Relaxed crystal structures

ScIn3Se6 (R-3m), relaxed in r2SCAN+rVV10:
{"group": "R-3m", "cell": {"a": 3.964, "c": 54.921}, "sites": [["Sc", "3a", 0, 0, 0], ["In", "3b", 0, 0, 0.5], ["In", "6c", 0, 0, 0.2326], ["Se", "6c", 0, 0, 0.1371], ["Se", "6c", 0, 0, 0.3075], ["Se", "6c", 0, 0, 0.4105]]}

ScIn3Se6 (I41/amd), relaxed in r2SCAN+rVV10:
{"group": "I4_1/amd", "origin": 2, "cell": {"a": 7.902, "c": 34.284}, "sites": [["Sc", "8c", 0, 0, 0], ["In", "16h", 0, 0.976, 0.3327], ["In", "8e", 0, 0.25, 0.2045], ["Se", "16h", 0, 0.988, 0.2505], ["Se", "16h", 0, 0.0022, 0.0789], ["Se", "16h", 0, 0.0241, 0.4133]]}

ScIn3Se6 (Pm), relaxed in r2SCAN+rVV10:
{"group": "Pm", "cell": {"a": 6.985, "b": 4.007, "c": 9.933, "beta": 104.14}, "sites": [["Se", "1a", 0, 0, 0], ["Se", "1b", 0.5228, 0.5, 0.0028], ["Sc", "1a", 0.7257, 0, 0.1498], ["In", "1b", 0.2249, 0.5, 0.1277], ["Se", "1a", 0.4418, 0, 0.3043], ["Se", "1b", 0.945, 0.5, 0.3085], ["In", "1a", 0.525, 0, 0.5676], ["In", "1b", 0.0256, 0.5, 0.5704], ["Se", "1a", 0.2381, 0, 0.6948], ["Se", "1b", 0.7354, 0.5, 0.6942]]}

ScIn3Se6 (C2/m), relaxed in r2SCAN+rVV10:
{"group": "C2/m", "cell": {"a": 6.786, "b": 11.825, "c": 6.702, "beta": 109.93}, "sites": [["Sc", "2b", 0, 0.5, 0], ["In", "2c", 0, 0, 0.5], ["In", "4h", 0, 0.6565, 0.5], ["Se", "4i", 0.2476, 0, 0.2344], ["Se", "8j", 0.2444, 0.3367, 0.2575]]}

ScIn3Se6 (R3m), relaxed in r2SCAN+rVV10:
{"group": "R3m", "cell": {"a": 4.016, "c": 57.763}, "sites": [["Sc", "3a", 0, 0, 0.3579], ["In", "3a", 0, 0, 0.762], ["In", "3a", 0, 0, 0.8574], ["In", "3a", 0, 0, 0.2629], ["Se", "3a", 0, 0, 0.0021], ["Se", "3a", 0, 0, 0.7183], ["Se", "3a", 0, 0, 0.1163], ["Se", "3a", 0, 0, 0.5006], ["Se", "3a", 0, 0, 0.219], ["Se", "3a", 0, 0, 0.6172]]}

ScIn3Se6 (P-31m), relaxed in r2SCAN+rVV10:
{"group": "P-31m", "cell": {"a": 6.986, "c": 13.306}, "sites": [["Sc", "2d", "1/3", "2/3", 0.5], ["Se", "6k", 0.325, 0, 0.3986], ["In", "6k", 0.339, 0, 0.211], ["Se", "6k", 0.6706, 0, 0.1184]]}

ScIn3Se6 (Pmm2), relaxed in r2SCAN+rVV10:
{"group": "Pmm2", "cell": {"a": 7.964, "b": 7.966, "c": 33.72}, "sites": [["Sc", "2g", 0, 0.2487, 0], ["Sc", "2e", 0.2265, 0, 0.0807], ["Sc", "2f", 0.2255, 0.5, 0.9197], ["Sc", "2h", 0.5, 0.2709, 0.1634], ["In", "2h", 0.5, 0.2499, 0.4981], ["In", "2e", 0.2491, 0, 0.751], ["In", "2f", 0.2498, 0.5, 0.2454], ["In", "2g", 0, 0.2738, 0.3293], ["In", "2h", 0.5, 0.2283, 0.8341], ["In", "2g", 0, 0.2273, 0.6673], ["In", "2f", 0.2726, 0.5, 0.5819], ["In", "2e", 0.273, 0, 0.4143], ["In", "1a", 0, 0, 0.2002], ["In", "1d", 0.5, 0.5, 0.7051], ["In", "1b", 0, 0.5, 0.7975], ["In", "1c", 0.5, 0, 0.2913], ["In", "1c", 0.5, 0, 0.9547], ["In", "1b", 0, 0.5, 0.4522], ["In", "1a", 0, 0, 0.544], ["In", "1d", 0.5, 0.5, 0.0446], ["Se", "2g", 0, 0.2585, 0.2471], ["Se", "2h", 0.5, 0.2424, 0.7522], ["Se", "2g", 0, 0.2437, 0.7497], ["Se", "2h", 0.5, 0.2575, 0.2442], ["Se", "2e", 0.2354, 0, 0.0006], ["Se", "2f", 0.257, 0.5, 0.4996], ["Se", "2e", 0.2569, 0, 0.4966], ["Se", "2f", 0.2347, 0.5, 0.9994], ["Se", "2g", 0, 0.2374, 0.0788], ["Se", "2h", 0.5, 0.2536, 0.5779], ["Se", "2g", 0, 0.2622, 0.9209], ["Se", "2h", 0.5, 0.2466, 0.4182], ["Se", "2e", 0.254, 0, 0.8309], ["Se", "2f", 0.2472, 0.5, 0.3254], ["Se", "2e", 0.2462, 0, 0.6712], ["Se", "2f", 0.2617, 0.5, 0.1655], ["Se", "2g", 0, 0.2269, 0.4102], ["Se", "2h", 0.5, 0.2769, 0.9158], ["Se", "2g", 0, 0.2728, 0.5861], ["Se", "2h", 0.5, 0.2233, 0.0835], ["Se", "2e", 0.2765, 0, 0.1604], ["Se", "2f", 0.2271, 0.5, 0.663], ["Se", "2e", 0.227, 0, 0.3331], ["Se", "2f", 0.2731, 0.5, 0.8394]]}

ScIn3Se6 (P21/m), relaxed in r2SCAN+rVV10:
{"group": "P2_1/m", "cell": {"a": 17.012, "b": 4.061, "c": 7.843, "beta": 102.98}, "sites": [["Sc", "2e", 0.0846, 0.25, 0.6722], ["In", "2e", 0.5904, 0.75, 0.6983], ["In", "2e", 0.8363, 0.25, 0.8169], ["In", "2e", 0.3364, 0.75, 0.7965], ["Se", "2e", 0.9339, 0.25, 0.1141], ["Se", "2e", 0.4376, 0.75, 0.1007], ["Se", "2e", 0.2511, 0.25, 0.313], ["Se", "2e", 0.7556, 0.75, 0.1913], ["Se", "2e", 0.5795, 0.25, 0.4424], ["Se", "2e", 0.0794, 0.75, 0.4349]]}

ScIn3Se6 (P3m1), relaxed in r2SCAN+rVV10:
{"group": "P3m1", "cell": {"a": 4.015, "c": 19.584}, "sites": [["Se", "1a", 0, 0, 0], ["Sc", "1b", "1/3", "2/3", 0.0646], ["Se", "1c", "2/3", "1/3", 0.1457], ["In", "1c", "2/3", "1/3", 0.2735], ["Se", "1a", 0, 0, 0.3366], ["Se", "1c", "2/3", "1/3", 0.4975], ["In", "1a", 0, 0, 0.5614], ["Se", "1a", 0, 0, 0.6893], ["In", "1b", "1/3", "2/3", 0.7757], ["Se", "1c", "2/3", "1/3", 0.8427]]}

ScIn3Se6 (R3m), no spin, relaxed in r2SCAN+rVV10:
{"group": "R3m", "cell": {"a": 4.014, "c": 117.387}, "sites": [["Se", "3a", 0, 0, 0], ["Sc", "3a", 0, 0, 0.3441], ["Se", "3a", 0, 0, 0.691], ["In", "3a", 0, 0, 0.7123], ["Se", "3a", 0, 0, 0.0562], ["Se", "3a", 0, 0, 0.4156], ["In", "3a", 0, 0, 0.7602], ["Se", "3a", 0, 0, 0.1078], ["In", "3a", 0, 0, 0.1292], ["Se", "3a", 0, 0, 0.4732], ["Se", "3a", 0, 0, 0.1668], ["In", "3a", 0, 0, 0.5106], ["Se", "3a", 0, 0, 0.532], ["Sc", "3a", 0, 0, 0.8788], ["Se", "3a", 0, 0, 0.223], ["Se", "3a", 0, 0, 0.5828], ["In", "3a", 0, 0, 0.9267], ["Se", "3a", 0, 0, 0.9481], ["In", "3a", 0, 0, 0.2958], ["Se", "3a", 0, 0, 0.6404]]}

ScIn3Se6 (P3m1), relaxed in r2SCAN+rVV10:
{"group": "P3m1", "cell": {"a": 4.017, "c": 19.347}, "sites": [["Se", "1a", 0, 0, 0], ["Sc", "1b", "1/3", "2/3", 0.0669], ["Se", "1c", "2/3", "1/3", 0.1477], ["In", "1c", "2/3", "1/3", 0.2782], ["Se", "1a", 0, 0, 0.3407], ["Se", "1b", "1/3", "2/3", 0.4948], ["In", "1a", 0, 0, 0.5648], ["Se", "1c", "2/3", "1/3", 0.6493], ["In", "1c", "2/3", "1/3", 0.7803], ["Se", "1b", "1/3", "2/3", 0.843]]}

ScIn3Se6 (R3m), relaxed in r2SCAN+rVV10:
{"group": "R3m", "cell": {"a": 3.991, "c": 115.623}, "sites": [["Se", "3a", 0, 0, 0], ["Sc", "3a", 0, 0, 0.3445], ["Se", "3a", 0, 0, 0.6926], ["Sc", "3a", 0, 0, 0.0413], ["Se", "3a", 0, 0, 0.3854], ["Se", "3a", 0, 0, 0.7453], ["In", "3a", 0, 0, 0.0903], ["Se", "3a", 0, 0, 0.4381], ["In", "3a", 0, 0, 0.4599], ["Se", "3a", 0, 0, 0.8039], ["Se", "3a", 0, 0, 0.1635], ["In", "3a", 0, 0, 0.5085], ["Se", "3a", 0, 0, 0.8562], ["In", "3a", 0, 0, 0.878], ["Se", "3a", 0, 0, 0.2221], ["Se", "3a", 0, 0, 0.5816], ["In", "3a", 0, 0, 0.9266], ["Se", "3a", 0, 0, 0.2743], ["In", "3a", 0, 0, 0.2961], ["Se", "3a", 0, 0, 0.6402]]}

ScIn3Se6 (P-4m2), relaxed in r2SCAN+rVV10:
{"group": "P-4m2", "cell": {"a": 7.95, "c": 33.82}, "sites": [["Sc", "4j", 0.2501, 0, 0.1214], ["Sc", "4k", 0.2279, 0.5, 0.9586], ["In", "2e", 0, 0, 0.3277], ["In", "2f", 0.5, 0.5, 0.1677], ["In", "2g", 0, 0.5, 0.0773], ["In", "2g", 0, 0.5, 0.4195], ["In", "4j", 0.2235, 0, 0.7947], ["In", "4j", 0.2727, 0, 0.4573], ["In", "4k", 0.25, 0.5, 0.6264], ["In", "4k", 0.2729, 0.5, 0.29], ["Se", "4j", 0.2274, 0, 0.5383], ["Se", "4j", 0.2358, 0, 0.8772], ["Se", "4j", 0.2481, 0, 0.2015], ["Se", "4j", 0.2566, 0, 0.3751], ["Se", "4j", 0.2629, 0, 0.0432], ["Se", "4j", 0.2739, 0, 0.7141], ["Se", "4k", 0.2257, 0.5, 0.2085], ["Se", "4k", 0.2361, 0.5, 0.8784], ["Se", "4k", 0.2469, 0.5, 0.5467], ["Se", "4k", 0.253, 0.5, 0.7062], ["Se", "4k", 0.2568, 0.5, 0.3721], ["Se", "4k", 0.2772, 0.5, 0.0383]]}
